Relaxed structures from a DFT study of an adlayer of Cp on Al-terminated Al3Ta(110)

They can include metastable forms and reference structures, such as a clean host or a free molecule. Learned potentials proposed many of the starting structures, and made any amorphous part.

A slab (Al88C20H20Ta24), relaxed in rev-vdW-DF2 with the first 64 atoms held:
152
Lattice="13.8361 0 0 -3.2695 13.4442 0 0 0 27.5" pbc="T T F"
Al 2.39 0.84 6
Al 9.308 0.84 6
Al 0.252 2.521 6
Al 7.17 2.521 6
Al 5.032 4.201 6
Al 11.95 4.201 6
Al 2.893 5.882 6
Al 9.811 5.882 6
Al 0.755 7.562 6
Al 7.673 7.562 6
Al -1.383 9.243 6
Al 5.535 9.243 6
Al 3.397 10.923 6
Al 10.315 10.923 6
Al 1.259 12.604 6
Al 8.177 12.604 6
Al 0 0 7.36
Ta 6.918 0 7.36
Al 4.78 1.681 7.36
Ta 11.698 1.681 7.36
Ta 2.642 3.361 7.36
Al 9.56 3.361 7.36
Al 0.503 5.042 7.36
Ta 7.421 5.042 7.36
Ta -1.635 6.722 7.36
Al 5.283 6.722 7.36
Ta 3.145 8.403 7.36
Al 10.063 8.403 7.36
Al 1.007 10.083 7.36
Ta 7.925 10.083 7.36
Ta -1.131 11.764 7.36
Al 5.787 11.764 7.36
Al 2.39 0.84 8.72
Al 9.308 0.84 8.72
Al 0.252 2.521 8.72
Al 7.17 2.521 8.72
Al 5.032 4.201 8.72
Al 11.95 4.201 8.72
Al 2.893 5.882 8.72
Al 9.811 5.882 8.72
Al 0.755 7.562 8.72
Al 7.673 7.562 8.72
Al -1.383 9.243 8.72
Al 5.535 9.243 8.72
Al 3.397 10.923 8.72
Al 10.315 10.923 8.72
Al 1.259 12.604 8.72
Al 8.177 12.604 8.72
Ta 0 0 10.079
Al 6.918 0 10.079
Ta 4.78 1.681 10.079
Al 11.698 1.681 10.079
Al 2.642 3.361 10.079
Ta 9.56 3.361 10.079
Ta 0.503 5.042 10.079
Al 7.421 5.042 10.079
Al -1.635 6.722 10.079
Ta 5.283 6.722 10.079
Al 3.145 8.403 10.079
Ta 10.063 8.403 10.079
Ta 1.007 10.083 10.079
Al 7.925 10.083 10.079
Al -1.131 11.764 10.079
Ta 5.787 11.764 10.079
Al 2.388 0.839 11.446
Al 9.309 0.843 11.445
Al 0.257 2.523 11.404
Al 7.168 2.515 11.403
Al 5.026 4.199 11.404
Al 11.951 4.207 11.404
Al 2.895 5.884 11.445
Al 9.81 5.879 11.444
Al 0.756 7.565 11.445
Al 7.671 7.561 11.446
Al -1.384 9.237 11.403
Al 5.54 9.245 11.404
Al 3.398 10.929 11.404
Al 10.309 10.921 11.404
Al 1.257 12.601 11.444
Al 8.179 12.606 11.445
Ta 6.917 0 12.764
Ta 11.692 1.674 12.772
Ta 2.641 3.362 12.764
Ta 7.426 5.048 12.772
Ta -1.636 6.722 12.764
Ta 3.14 8.396 12.772
Ta 7.924 10.084 12.764
Ta -1.127 11.77 12.772
Al 0.001 0.001 13.024
Al 4.736 1.627 12.988
Al 9.559 3.359 13.022
Al 0.546 5.096 12.989
Al 5.285 6.723 13.024
Al 10.019 8.349 12.988
Al 1.006 10.082 13.022
Al 5.829 11.819 12.989
Al 0.253 2.549 14.014
Al 7.143 2.512 14.012
Al 5.026 4.174 14.016
Al 11.975 4.213 14.015
Al -1.41 9.234 14.012
Al 5.537 9.271 14.014
Al 3.422 10.935 14.015
Al 10.309 10.896 14.016
Al 2.37 0.831 14.202
Al 9.313 0.863 14.2
Al 2.915 5.897 14.197
Al 9.801 5.856 14.194
Al 0.76 7.585 14.2
Al 7.654 7.553 14.202
Al 1.248 12.578 14.194
Al 8.198 12.619 14.197
H 4.768 1.353 16.246
H 0.723 5.192 16.243
H 10.051 8.075 16.246
H 6.005 11.915 16.243
C 4.033 0.556 16.361
C 1.361 6.067 16.361
C 9.316 7.278 16.361
C 6.644 12.79 16.361
C 2.618 0.732 16.473
C 9.469 0.697 16.486
C 9.596 5.893 16.525
C 2.778 6.059 16.511
C 0.916 7.418 16.486
C 7.901 7.454 16.474
C 1.043 12.615 16.525
C 8.061 12.781 16.511
H 8.431 0.982 16.663
H 2.141 1.697 16.654
H 3.37 5.16 16.685
H 10.593 5.482 16.692
H -0.122 7.702 16.663
H 7.424 8.418 16.654
H 8.652 11.882 16.685
H 2.039 12.204 16.692
C 11.741 0.681 16.804
C 10.622 1.499 16.793
C 8.356 5.23 16.809
C 7.337 6.169 16.786
C 3.188 7.404 16.804
C 2.068 8.221 16.792
C -0.197 11.952 16.808
C -1.216 12.892 16.786
H 10.613 2.578 16.939
H 6.276 5.968 16.928
H 2.059 9.3 16.939
H -2.277 12.691 16.928
H 12.769 1.004 16.96
H 8.239 4.16 16.969
H 4.216 7.727 16.96
H -0.315 10.882 16.968

A slab (Al88C20H20Ta24), relaxed in rev-vdW-DF2 with the first 64 atoms held:
152
Lattice="13.8361 0 0 -3.2695 13.4442 0 0 0 27.5" pbc="T T F"
Al 2.39 0.84 6
Al 9.308 0.84 6
Al 0.252 2.521 6
Al 7.17 2.521 6
Al 5.032 4.201 6
Al 11.95 4.201 6
Al 2.893 5.882 6
Al 9.811 5.882 6
Al 0.755 7.562 6
Al 7.673 7.562 6
Al -1.383 9.243 6
Al 5.535 9.243 6
Al 3.397 10.923 6
Al 10.315 10.923 6
Al 1.259 12.604 6
Al 8.177 12.604 6
Al 0 0 7.36
Ta 6.918 0 7.36
Al 4.78 1.681 7.36
Ta 11.698 1.681 7.36
Ta 2.642 3.361 7.36
Al 9.56 3.361 7.36
Al 0.503 5.042 7.36
Ta 7.421 5.042 7.36
Ta -1.635 6.722 7.36
Al 5.283 6.722 7.36
Ta 3.145 8.403 7.36
Al 10.063 8.403 7.36
Al 1.007 10.083 7.36
Ta 7.925 10.083 7.36
Ta -1.131 11.764 7.36
Al 5.787 11.764 7.36
Al 2.39 0.84 8.72
Al 9.308 0.84 8.72
Al 0.252 2.521 8.72
Al 7.17 2.521 8.72
Al 5.032 4.201 8.72
Al 11.95 4.201 8.72
Al 2.893 5.882 8.72
Al 9.811 5.882 8.72
Al 0.755 7.562 8.72
Al 7.673 7.562 8.72
Al -1.383 9.243 8.72
Al 5.535 9.243 8.72
Al 3.397 10.923 8.72
Al 10.315 10.923 8.72
Al 1.259 12.604 8.72
Al 8.177 12.604 8.72
Ta 0 0 10.079
Al 6.918 0 10.079
Ta 4.78 1.681 10.079
Al 11.698 1.681 10.079
Al 2.642 3.361 10.079
Ta 9.56 3.361 10.079
Ta 0.503 5.042 10.079
Al 7.421 5.042 10.079
Al -1.635 6.722 10.079
Ta 5.283 6.722 10.079
Al 3.145 8.403 10.079
Ta 10.063 8.403 10.079
Ta 1.007 10.083 10.079
Al 7.925 10.083 10.079
Al -1.131 11.764 10.079
Ta 5.787 11.764 10.079
Al 2.394 0.841 11.438
Al 9.305 0.838 11.445
Al 0.252 2.525 11.434
Al 7.17 2.52 11.445
Al 5.038 4.204 11.404
Al 11.946 4.197 11.41
Al 2.894 5.888 11.403
Al 9.805 5.881 11.404
Al 0.754 7.563 11.446
Al 7.674 7.564 11.445
Al -1.385 9.24 11.444
Al 5.536 9.245 11.442
Al 3.397 10.918 11.404
Al 10.318 10.921 11.4
Al 1.255 12.6 11.41
Al 8.174 12.606 11.4
Ta 6.923 0.009 12.773
Ta 11.693 1.677 12.76
Ta 2.645 3.368 12.752
Ta 7.424 5.043 12.764
Ta -1.628 6.73 12.772
Ta 3.147 8.407 12.764
Ta 7.919 10.076 12.771
Ta -1.133 11.757 12.76
Al 0.039 0.049 13.016
Al 4.772 1.68 13.033
Al 9.521 3.309 12.99
Al 0.505 5.038 13.032
Al 5.327 6.778 12.99
Al 10.06 8.399 13.021
Al 0.965 10.032 12.99
Al 5.785 11.764 13.02
Al 5.035 4.228 14.014
Al 11.931 4.19 14.026
Al 2.918 5.891 14.012
Al 9.811 5.852 14.014
Al 3.367 10.915 14.015
Al 10.313 10.947 14.007
Al 1.251 12.582 14.026
Al 8.201 12.607 14.007
Al 2.395 0.835 14.181
Al 9.304 0.816 14.197
Al 0.245 2.528 14.169
Al 7.148 2.507 14.197
Al 0.749 7.541 14.2
Al 7.693 7.574 14.202
Al -1.407 9.23 14.194
Al 5.544 9.27 14.192
H 9.387 3.189 16.235
H 0.757 9.96 16.238
H 5.305 7.057 16.251
C 2.01 1.334 16.359
C 0.897 2.287 16.366
C 8.734 2.325 16.358
C 6.038 7.856 16.363
C 0.127 9.079 16.359
C 9.154 0.968 16.491
H 3.053 1.638 16.495
C 7.316 2.359 16.505
H 1.032 3.369 16.452
C 0.585 7.731 16.483
C 7.454 7.685 16.474
C -1.289 9.072 16.513
C 5.753 9.241 16.525
H 10.187 0.662 16.663
H 6.741 3.269 16.679
H 7.934 6.723 16.657
H 1.626 7.458 16.662
H 4.755 9.649 16.692
H -1.893 9.965 16.682
C 1.469 0.08 16.753
C 7.988 0.187 16.799
C 6.883 1.024 16.806
C -0.258 1.566 16.753
H 12.576 1.986 16.84
C -0.559 6.919 16.794
C -1.686 7.725 16.807
C 8.014 8.972 16.785
C 6.991 9.908 16.808
H -1.232 12.597 16.835
C 0.087 0.213 16.946
H -0.54 5.84 16.943
H 9.075 9.176 16.926
H 5.849 0.719 16.963
H 11.125 7.392 16.964
H 7.104 10.98 16.966
H 4.708 12.553 16.95
H 9.961 12.852 17.188

A slab (Al88C20H20Ta24), relaxed in rev-vdW-DF2 with the first 64 atoms held:
152
Lattice="13.8361 0 0 -3.2695 13.4442 0 0 0 27.5" pbc="T T F"
Al 2.39 0.84 6
Al 9.308 0.84 6
Al 0.252 2.521 6
Al 7.17 2.521 6
Al 5.032 4.201 6
Al 11.95 4.201 6
Al 2.893 5.882 6
Al 9.811 5.882 6
Al 0.755 7.562 6
Al 7.673 7.562 6
Al -1.383 9.243 6
Al 5.535 9.243 6
Al 3.397 10.923 6
Al 10.315 10.923 6
Al 1.259 12.604 6
Al 8.177 12.604 6
Al 0 0 7.36
Ta 6.918 0 7.36
Al 4.78 1.681 7.36
Ta 11.698 1.681 7.36
Ta 2.642 3.361 7.36
Al 9.56 3.361 7.36
Al 0.503 5.042 7.36
Ta 7.421 5.042 7.36
Ta -1.635 6.722 7.36
Al 5.283 6.722 7.36
Ta 3.145 8.403 7.36
Al 10.063 8.403 7.36
Al 1.007 10.083 7.36
Ta 7.925 10.083 7.36
Ta -1.131 11.764 7.36
Al 5.787 11.764 7.36
Al 2.39 0.84 8.72
Al 9.308 0.84 8.72
Al 0.252 2.521 8.72
Al 7.17 2.521 8.72
Al 5.032 4.201 8.72
Al 11.95 4.201 8.72
Al 2.893 5.882 8.72
Al 9.811 5.882 8.72
Al 0.755 7.562 8.72
Al 7.673 7.562 8.72
Al -1.383 9.243 8.72
Al 5.535 9.243 8.72
Al 3.397 10.923 8.72
Al 10.315 10.923 8.72
Al 1.259 12.604 8.72
Al 8.177 12.604 8.72
Ta 0 0 10.079
Al 6.918 0 10.079
Ta 4.78 1.681 10.079
Al 11.698 1.681 10.079
Al 2.642 3.361 10.079
Ta 9.56 3.361 10.079
Ta 0.503 5.042 10.079
Al 7.421 5.042 10.079
Al -1.635 6.722 10.079
Ta 5.283 6.722 10.079
Al 3.145 8.403 10.079
Ta 10.063 8.403 10.079
Ta 1.007 10.083 10.079
Al 7.925 10.083 10.079
Al -1.131 11.764 10.079
Ta 5.787 11.764 10.079
Al 2.392 0.842 11.445
Al 9.306 0.838 11.445
Al 0.253 2.523 11.445
Al 7.167 2.519 11.444
Al 5.037 4.204 11.403
Al 11.948 4.196 11.404
Al 2.894 5.888 11.404
Al 9.806 5.879 11.404
Al 0.754 7.56 11.445
Al 7.675 7.564 11.444
Al -1.385 9.241 11.445
Al 5.536 9.245 11.446
Al 3.395 10.918 11.404
Al 10.32 10.926 11.403
Al 1.253 12.601 11.403
Al 8.178 12.61 11.404
Ta 6.923 0.007 12.772
Ta 11.697 1.681 12.763
Ta 2.636 3.355 12.772
Ta 7.421 5.042 12.764
Ta -1.63 6.729 12.772
Ta 3.144 8.403 12.763
Ta 7.92 10.077 12.772
Ta -1.132 11.764 12.763
Al 0.043 0.055 12.989
Al 4.779 1.681 13.022
Al 9.516 3.306 12.989
Al 0.503 5.042 13.023
Al 5.326 6.777 12.988
Al 10.064 8.403 13.022
Al 0.963 10.028 12.989
Al 5.786 11.763 13.024
Al 5.035 4.229 14.013
Al 11.922 4.191 14.014
Al 2.919 5.893 14.015
Al 9.806 5.854 14.014
Al 3.37 10.914 14.014
Al 10.318 10.952 14.013
Al 1.254 12.576 14.014
Al 8.202 12.615 14.014
Al 9.299 0.816 14.2
Al 2.412 0.854 14.198
Al 0.258 2.544 14.199
Al 7.148 2.509 14.197
Al 0.746 7.539 14.198
Al 7.695 7.577 14.194
Al -1.405 9.231 14.198
Al 5.541 9.265 14.202
H 0.184 0.178 16.244
H 9.377 3.181 16.245
H 5.552 6.841 16.245
H 0.857 9.877 16.245
C 0.841 1.039 16.361
C 8.716 2.322 16.362
C 6.174 7.728 16.361
C 0.182 9.029 16.362
C 2.26 1.001 16.502
C 9.124 0.96 16.493
C 0.426 2.398 16.494
C 7.298 2.367 16.502
C 0.567 7.662 16.501
C 7.588 7.749 16.519
C -1.237 9.098 16.495
C 5.701 9.073 16.478
H 2.831 0.088 16.678
H 10.154 0.649 16.674
H -0.605 2.706 16.67
H 6.73 3.283 16.676
H 8.2 6.862 16.687
H 1.591 7.332 16.678
H 4.658 9.333 16.66
H -1.788 10.023 16.671
C 7.95 0.188 16.793
C 6.852 1.034 16.797
C 2.699 2.336 16.798
C 1.597 3.176 16.794
C -0.62 6.91 16.797
C -1.704 7.773 16.794
C 7.972 9.102 16.806
C 6.837 9.897 16.787
H 5.814 0.739 16.948
H 3.734 2.636 16.949
H 1.611 4.255 16.943
H -0.658 5.832 16.948
H 11.089 7.496 16.943
H 6.808 10.977 16.93
H 4.659 12.554 16.941
H 8.993 9.445 16.963

A slab (Al88C20H20Ta24), relaxed in rev-vdW-DF2 with the first 64 atoms held:
152
Lattice="13.8361 0 0 -3.2695 13.4442 0 0 0 27.5" pbc="T T F"
Al 2.39 0.84 6
Al 9.308 0.84 6
Al 0.252 2.521 6
Al 7.17 2.521 6
Al 5.032 4.201 6
Al 11.95 4.201 6
Al 2.893 5.882 6
Al 9.811 5.882 6
Al 0.755 7.562 6
Al 7.673 7.562 6
Al -1.383 9.243 6
Al 5.535 9.243 6
Al 3.397 10.923 6
Al 10.315 10.923 6
Al 1.259 12.604 6
Al 8.177 12.604 6
Al 0 0 7.36
Ta 6.918 0 7.36
Al 4.78 1.681 7.36
Ta 11.698 1.681 7.36
Ta 2.642 3.361 7.36
Al 9.56 3.361 7.36
Al 0.503 5.042 7.36
Ta 7.421 5.042 7.36
Ta -1.635 6.722 7.36
Al 5.283 6.722 7.36
Ta 3.145 8.403 7.36
Al 10.063 8.403 7.36
Al 1.007 10.083 7.36
Ta 7.925 10.083 7.36
Ta -1.131 11.764 7.36
Al 5.787 11.764 7.36
Al 2.39 0.84 8.72
Al 9.308 0.84 8.72
Al 0.252 2.521 8.72
Al 7.17 2.521 8.72
Al 5.032 4.201 8.72
Al 11.95 4.201 8.72
Al 2.893 5.882 8.72
Al 9.811 5.882 8.72
Al 0.755 7.562 8.72
Al 7.673 7.562 8.72
Al -1.383 9.243 8.72
Al 5.535 9.243 8.72
Al 3.397 10.923 8.72
Al 10.315 10.923 8.72
Al 1.259 12.604 8.72
Al 8.177 12.604 8.72
Ta 0 0 10.079
Al 6.918 0 10.079
Ta 4.78 1.681 10.079
Al 11.698 1.681 10.079
Al 2.642 3.361 10.079
Ta 9.56 3.361 10.079
Ta 0.503 5.042 10.079
Al 7.421 5.042 10.079
Al -1.635 6.722 10.079
Ta 5.283 6.722 10.079
Al 3.145 8.403 10.079
Ta 10.063 8.403 10.079
Ta 1.007 10.083 10.079
Al 7.925 10.083 10.079
Al -1.131 11.764 10.079
Ta 5.787 11.764 10.079
Al 2.391 0.846 11.404
Al 9.302 0.838 11.404
Al 0.25 2.518 11.444
Al 7.172 2.523 11.444
Al 5.033 4.204 11.445
Al 11.947 4.2 11.445
Al 2.892 5.876 11.403
Al 9.816 5.884 11.403
Al 0.75 7.56 11.404
Al 7.674 7.568 11.404
Al -1.381 9.245 11.444
Al 5.533 9.24 11.443
Al 3.395 10.922 11.447
Al 10.316 10.926 11.446
Al 1.264 12.607 11.404
Al 8.175 12.598 11.403
Ta 6.918 0.001 12.764
Ta 11.702 1.687 12.772
Ta 2.641 3.361 12.764
Ta 7.416 5.035 12.772
Ta -1.636 6.723 12.764
Ta 3.15 8.409 12.772
Ta 7.924 10.083 12.764
Ta -1.136 11.758 12.772
Al 0 -0.001 13.022
Al 4.822 1.736 12.989
Al 9.56 3.362 13.022
Al 0.459 4.987 12.99
Al 5.282 6.72 13.022
Al 10.106 8.458 12.989
Al 1.008 10.084 13.024
Al 5.743 11.71 12.989
Al 9.302 0.812 14.016
Al 2.415 0.852 14.015
Al 2.866 5.873 14.013
Al 9.813 5.91 14.013
Al 0.749 7.535 14.015
Al 7.698 7.575 14.015
Al 1.261 12.632 14.014
Al 8.15 12.595 14.012
Al 0.242 2.497 14.196
Al 7.191 2.536 14.196
Al 5.037 4.224 14.2
Al 11.927 4.189 14.2
Al 5.524 9.216 14.192
Al -1.362 9.258 14.196
Al 3.377 10.913 14.203
Al 10.321 10.948 14.201
H 5.015 1.822 16.246
H 0.383 4.806 16.248
H 10.283 8.56 16.248
H 5.8 11.405 16.25
C 5.648 2.702 16.362
C -0.305 3.97 16.363
C 10.924 9.433 16.363
C 5.053 10.619 16.362
C 0.056 2.599 16.508
C 7.065 2.705 16.514
C 5.193 4.051 16.482
C 12.111 4.063 16.489
C 5.312 9.231 16.53
C -1.495 9.421 16.512
C 3.639 10.816 16.468
C 10.484 10.787 16.485
H 7.664 1.81 16.688
H 1.074 2.249 16.683
H 4.154 4.327 16.661
H 11.576 4.997 16.668
H -0.906 8.52 16.686
H 6.301 8.803 16.695
H 9.447 11.073 16.666
H 3.178 11.787 16.652
C 12.692 1.865 16.798
C 11.621 2.746 16.789
C 7.465 4.053 16.803
C 6.34 4.862 16.788
C 4.061 8.586 16.809
C 3.056 9.54 16.782
C -1.08 10.765 16.801
C -2.197 11.585 16.789
H 12.636 0.788 16.95
H 10.574 2.485 16.934
H 6.323 5.941 16.932
H 1.992 9.355 16.921
H -2.202 12.665 16.933
H 8.491 4.382 16.958
H 3.928 7.517 16.97
H -0.051 11.085 16.955

A slab (Al88C25H25Ta24), relaxed in rev-vdW-DF2 with the first 64 atoms held:
162
Lattice="13.8361 0 0 -3.2695 13.4442 0 0 0 27.5" pbc="T T F"
Al 2.39 0.84 6
Al 9.308 0.84 6
Al 0.252 2.521 6
Al 7.17 2.521 6
Al 5.032 4.201 6
Al 11.95 4.201 6
Al 2.893 5.882 6
Al 9.811 5.882 6
Al 0.755 7.562 6
Al 7.673 7.562 6
Al -1.383 9.243 6
Al 5.535 9.243 6
Al 3.397 10.923 6
Al 10.315 10.923 6
Al 1.259 12.604 6
Al 8.177 12.604 6
Al 0 0 7.36
Ta 6.918 0 7.36
Al 4.78 1.681 7.36
Ta 11.698 1.681 7.36
Ta 2.642 3.361 7.36
Al 9.56 3.361 7.36
Al 0.503 5.042 7.36
Ta 7.421 5.042 7.36
Ta -1.635 6.722 7.36
Al 5.283 6.722 7.36
Ta 3.145 8.403 7.36
Al 10.063 8.403 7.36
Al 1.007 10.083 7.36
Ta 7.925 10.083 7.36
Ta -1.131 11.764 7.36
Al 5.787 11.764 7.36
Al 2.39 0.84 8.72
Al 9.308 0.84 8.72
Al 0.252 2.521 8.72
Al 7.17 2.521 8.72
Al 5.032 4.201 8.72
Al 11.95 4.201 8.72
Al 2.893 5.882 8.72
Al 9.811 5.882 8.72
Al 0.755 7.562 8.72
Al 7.673 7.562 8.72
Al -1.383 9.243 8.72
Al 5.535 9.243 8.72
Al 3.397 10.923 8.72
Al 10.315 10.923 8.72
Al 1.259 12.604 8.72
Al 8.177 12.604 8.72
Ta 0 0 10.079
Al 6.918 0 10.079
Ta 4.78 1.681 10.079
Al 11.698 1.681 10.079
Al 2.642 3.361 10.079
Ta 9.56 3.361 10.079
Ta 0.503 5.042 10.079
Al 7.421 5.042 10.079
Al -1.635 6.722 10.079
Ta 5.283 6.722 10.079
Al 3.145 8.403 10.079
Ta 10.063 8.403 10.079
Ta 1.007 10.083 10.079
Al 7.925 10.083 10.079
Al -1.131 11.764 10.079
Ta 5.787 11.764 10.079
Al 2.391 0.846 11.44
Al 9.306 0.839 11.407
Al 0.255 2.524 11.443
Al 7.166 2.521 11.399
Al 11.956 4.2 11.435
Al 9.816 5.88 11.391
Al 0.759 7.562 11.41
Al 7.668 7.561 11.399
Al -1.374 9.245 11.435
Al 5.527 9.241 11.439
Al 10.317 10.929 11.437
Al 1.257 12.605 11.434
Al 8.179 12.599 11.404
Al 5.025 4.204 11.451
Al 2.893 5.88 11.452
Al 3.395 10.924 11.45
Ta 12.201 6.715 12.747
Ta -1.125 11.771 12.748
Ta 11.702 1.686 12.762
Ta 2.643 3.371 12.757
Ta 7.426 5.033 12.775
Ta 3.15 8.418 12.781
Ta 7.918 10.074 12.751
Ta 3.642 13.44 12.76
Al 4.756 1.667 12.971
Al 9.577 3.365 13.002
Al 0.478 5.008 13.002
Al 5.254 6.689 12.987
Al 10.096 8.442 12.98
Al 5.758 11.729 12.951
Al 0.015 0.003 13.062
Al 1.002 10.101 13.08
Al 9.31 0.823 14.03
Al 7.189 2.5 14.01
Al 9.816 5.909 13.992
Al 0.764 7.557 14.015
Al 7.682 7.566 14.011
Al 8.165 12.596 14.013
Al 2.376 0.839 14.164
Al 0.22 2.524 14.183
Al 5.022 4.168 14.215
Al 11.916 4.199 14.175
Al 2.869 5.836 14.193
Al -1.388 9.219 14.164
Al 5.538 9.232 14.182
Al 3.404 10.923 14.209
Al 10.302 10.917 14.162
Al 1.234 12.609 14.159
H 4.939 6.838 15.83
H 6.179 11.382 15.929
H 5.224 0.859 16.065
H 2.863 2.035 16.238
C 4.47 5.92 16.174
C 5.374 10.71 16.225
C 4.293 0.331 16.273
C 2.979 0.951 16.281
H -0.009 4.979 16.276
C -1.925 9.501 16.33
C 10.796 10.455 16.35
C -0.611 4.074 16.358
C 5.155 4.692 16.448
C 3.994 11.088 16.384
H 3.688 12.134 16.441
C -0.104 2.736 16.454
C 11.814 4.012 16.514
H 6.241 4.601 16.477
H -0.886 9.798 16.503
H 10.933 11.53 16.494
C 3.123 5.774 16.604
C 12.616 1.882 16.742
H 0.936 2.509 16.679
H 11.164 4.874 16.663
H 2.399 6.586 16.682
C 11.369 8.241 16.693
C 5.518 9.384 16.696
C 9.641 9.726 16.715
C 11.46 2.648 16.766
H 11.938 7.314 16.754
H 6.464 8.851 16.806
H 8.638 10.144 16.8
H 12.662 0.801 16.863
H 10.446 2.281 16.914
C 9.985 8.372 16.888
C 0.902 12.535 16.938
C 2.111 0.061 16.984
C 3.339 9.983 17.031
C 4.23 3.842 17.133
H 9.295 7.564 17.132
H 1.058 0.243 17.192
C 2.999 4.485 17.206
C 4.256 8.961 17.209
H 1.714 11.851 17.15
H 2.285 9.928 17.3
C -0.437 12.372 17.356
H 4.465 2.857 17.53
H 2.094 4.092 17.663
H 4.052 7.994 17.657
H -0.831 11.514 17.895

A slab (Al88C25H25Ta24), relaxed in rev-vdW-DF2 with the first 64 atoms held:
162
Lattice="13.8361 0 0 -3.2695 13.4442 0 0 0 27.5" pbc="T T F"
Al 2.39 0.84 6
Al 9.308 0.84 6
Al 0.252 2.521 6
Al 7.17 2.521 6
Al 5.032 4.201 6
Al 11.95 4.201 6
Al 2.893 5.882 6
Al 9.811 5.882 6
Al 0.755 7.562 6
Al 7.673 7.562 6
Al -1.383 9.243 6
Al 5.535 9.243 6
Al 3.397 10.923 6
Al 10.315 10.923 6
Al 1.259 12.604 6
Al 8.177 12.604 6
Al 0 0 7.36
Ta 6.918 0 7.36
Al 4.78 1.681 7.36
Ta 11.698 1.681 7.36
Ta 2.642 3.361 7.36
Al 9.56 3.361 7.36
Al 0.503 5.042 7.36
Ta 7.421 5.042 7.36
Ta -1.635 6.722 7.36
Al 5.283 6.722 7.36
Ta 3.145 8.403 7.36
Al 10.063 8.403 7.36
Al 1.007 10.083 7.36
Ta 7.925 10.083 7.36
Ta -1.131 11.764 7.36
Al 5.787 11.764 7.36
Al 2.39 0.84 8.72
Al 9.308 0.84 8.72
Al 0.252 2.521 8.72
Al 7.17 2.521 8.72
Al 5.032 4.201 8.72
Al 11.95 4.201 8.72
Al 2.893 5.882 8.72
Al 9.811 5.882 8.72
Al 0.755 7.562 8.72
Al 7.673 7.562 8.72
Al -1.383 9.243 8.72
Al 5.535 9.243 8.72
Al 3.397 10.923 8.72
Al 10.315 10.923 8.72
Al 1.259 12.604 8.72
Al 8.177 12.604 8.72
Ta 0 0 10.079
Al 6.918 0 10.079
Ta 4.78 1.681 10.079
Al 11.698 1.681 10.079
Al 2.642 3.361 10.079
Ta 9.56 3.361 10.079
Ta 0.503 5.042 10.079
Al 7.421 5.042 10.079
Al -1.635 6.722 10.079
Ta 5.283 6.722 10.079
Al 3.145 8.403 10.079
Ta 10.063 8.403 10.079
Ta 1.007 10.083 10.079
Al 7.925 10.083 10.079
Al -1.131 11.764 10.079
Ta 5.787 11.764 10.079
Al 2.394 0.846 11.441
Al 9.301 0.838 11.409
Al 0.252 2.52 11.442
Al 7.166 2.516 11.448
Al 5.026 4.197 11.44
Al 11.949 4.198 11.434
Al 2.891 5.875 11.412
Al 9.814 5.879 11.388
Al 0.753 7.561 11.408
Al 7.669 7.565 11.39
Al -1.376 9.246 11.434
Al 5.531 9.243 11.433
Al 3.396 10.925 11.445
Al 10.317 10.931 11.436
Al 1.264 12.608 11.436
Al 8.176 12.601 11.409
Ta 7.417 5.041 12.749
Ta 12.198 6.715 12.748
Ta 11.702 1.688 12.768
Ta 2.63 3.363 12.76
Ta 3.152 8.412 12.771
Ta 7.918 10.079 12.751
Ta -1.12 11.774 12.75
Ta 3.652 13.438 12.763
Al 4.792 1.698 12.979
Al 9.553 3.358 13.015
Al 0.464 5.001 12.98
Al 5.278 6.717 13.02
Al 10.096 8.445 12.979
Al 5.758 11.721 12.974
Al 0.013 0 13.069
Al 1.002 10.09 13.073
Al 9.296 0.816 14.023
Al 2.87 5.86 14.026
Al 9.805 5.909 13.985
Al 0.753 7.539 14.023
Al 7.696 7.566 13.988
Al 8.161 12.596 14.025
Al 2.383 0.828 14.177
Al 0.224 2.525 14.187
Al 7.197 2.557 14.208
Al 5.047 4.223 14.178
Al 11.912 4.201 14.172
Al -1.386 9.221 14.159
Al 5.539 9.212 14.169
Al 3.403 10.911 14.191
Al 10.303 10.915 14.163
Al 1.248 12.602 14.154
H 5.261 0.707 16.087
H -0.041 5.08 16.243
H 6.165 10.989 16.24
C 4.302 0.241 16.298
C 3.027 0.942 16.316
H 2.945 2.028 16.273
C -0.597 4.149 16.347
C -1.906 9.53 16.331
C 5.294 10.341 16.333
C 10.786 10.449 16.344
C -0.02 2.84 16.45
C 6.806 2.849 16.431
C 5.509 3.509 16.432
C 3.929 10.795 16.418
C 11.837 4.021 16.531
H -0.875 9.861 16.485
H 10.894 11.527 16.491
H 4.56 2.998 16.557
C 5.3 8.947 16.586
H 3.672 11.84 16.594
H 6.947 1.8 16.7
H 1.034 2.679 16.675
C 7.776 3.867 16.688
C 5.735 4.885 16.654
H 11.149 4.854 16.672
H 4.961 5.648 16.733
H 6.192 8.329 16.697
C 11.431 8.258 16.709
C 9.656 9.687 16.723
C 12.747 1.936 16.773
C 11.556 2.643 16.805
H 8.85 3.705 16.754
C 7.127 5.098 16.789
H 12.028 7.349 16.779
C 3.137 9.655 16.781
H 8.639 10.071 16.806
H 12.841 0.859 16.902
H 7.607 6.063 16.934
C 10.045 8.348 16.91
C 3.962 8.539 16.855
H 2.055 9.643 16.911
C 2.117 0.108 17.036
H 10.569 2.217 16.97
C 0.844 12.459 16.971
H 3.633 7.521 17.052
H 9.385 7.522 17.172
H 1.613 11.718 17.164
H 1.083 0.357 17.265
C -0.496 12.38 17.407
H -0.936 11.551 17.955
